Relaxed surfaces of C9Zr12Bi6Au4 (P-31m)

Miller indices refer to the conventional cell with roughly a = 5.9 Å, c = 18.8 Å. A slab's termination, or an adsorbate's site, needn't be the most stable one. Unless it was free, the lattice is the bulk crystal's, which may come from another functional.

A (0001) slab (4 Au, 6 Bi, 9 C and 12 Zr atoms), relaxed in RPBE with the first 21 atoms held:
31
Lattice="5.8497 0 0 -2.9249 5.066 0 0 0 31.9456" pbc="T T F"
Bi 3.899 0 11.336
Bi 0.975 1.689 11.336
Bi -1.95 3.377 11.336
Zr 0 0 13.941
Zr 2.925 1.689 13.941
Zr 0 3.377 13.941
C 1.95 0 15.107
C -0.975 1.689 15.107
C 1.95 3.377 15.107
Zr 3.9 0 16.576
Zr 0.975 1.689 16.576
Zr -1.95 3.377 16.576
C 0 0 17.891
C 2.925 1.689 17.891
C 0 3.377 17.891
Zr 1.95 0 19.205
Zr -0.975 1.689 19.205
Zr 1.95 3.377 19.205
C 3.9 0 20.674
C 0.975 1.689 20.674
C -1.95 3.377 20.674
Au 0 0 7.703
Au 2.923 0 7.715
Au -1.461 2.531 7.715
Au 1.463 2.535 7.715
Zr 0 0 21.84
Zr 2.925 1.689 21.84
Zr 0 3.377 21.84
Bi 1.95 0 24.419
Bi -0.975 1.689 24.419
Bi 1.95 3.377 24.419

A (0001) slab with F added as an adsorbate (4 Au, 6 Bi, 9 C, 1 F and 12 Zr atoms), relaxed in RPBE with the first 25 atoms held:
32
Lattice="5.8497 0 0 -2.9249 5.066 0 0 0 31.9456" pbc="T T F"
Au 0 0 6.453
Au 2.923 0 6.465
Au -1.461 2.531 6.465
Au 1.463 2.535 6.465
Bi 3.899 0 10.086
Bi 0.975 1.689 10.086
Bi -1.95 3.377 10.086
Zr 0 0 12.691
Zr 2.925 1.689 12.691
Zr 0 3.377 12.691
C 1.95 0 13.857
C -0.975 1.689 13.857
C 1.95 3.377 13.857
Zr 3.9 0 15.326
Zr 0.975 1.689 15.326
Zr -1.95 3.377 15.326
C 0 0 16.641
C 2.925 1.689 16.641
C 0 3.377 16.641
Zr 1.95 0 17.955
Zr -0.975 1.689 17.955
Zr 1.95 3.377 17.955
C 3.9 0 19.424
C 0.975 1.689 19.424
C -1.95 3.377 19.424
Zr 2.93 1.695 20.588
Zr -0.008 3.376 20.586
Zr -2.921 5.058 20.586
Bi 1.977 0.041 23.253
Bi -0.95 1.648 23.283
Bi 1.906 3.375 23.265
F 3.907 3.353 24.864
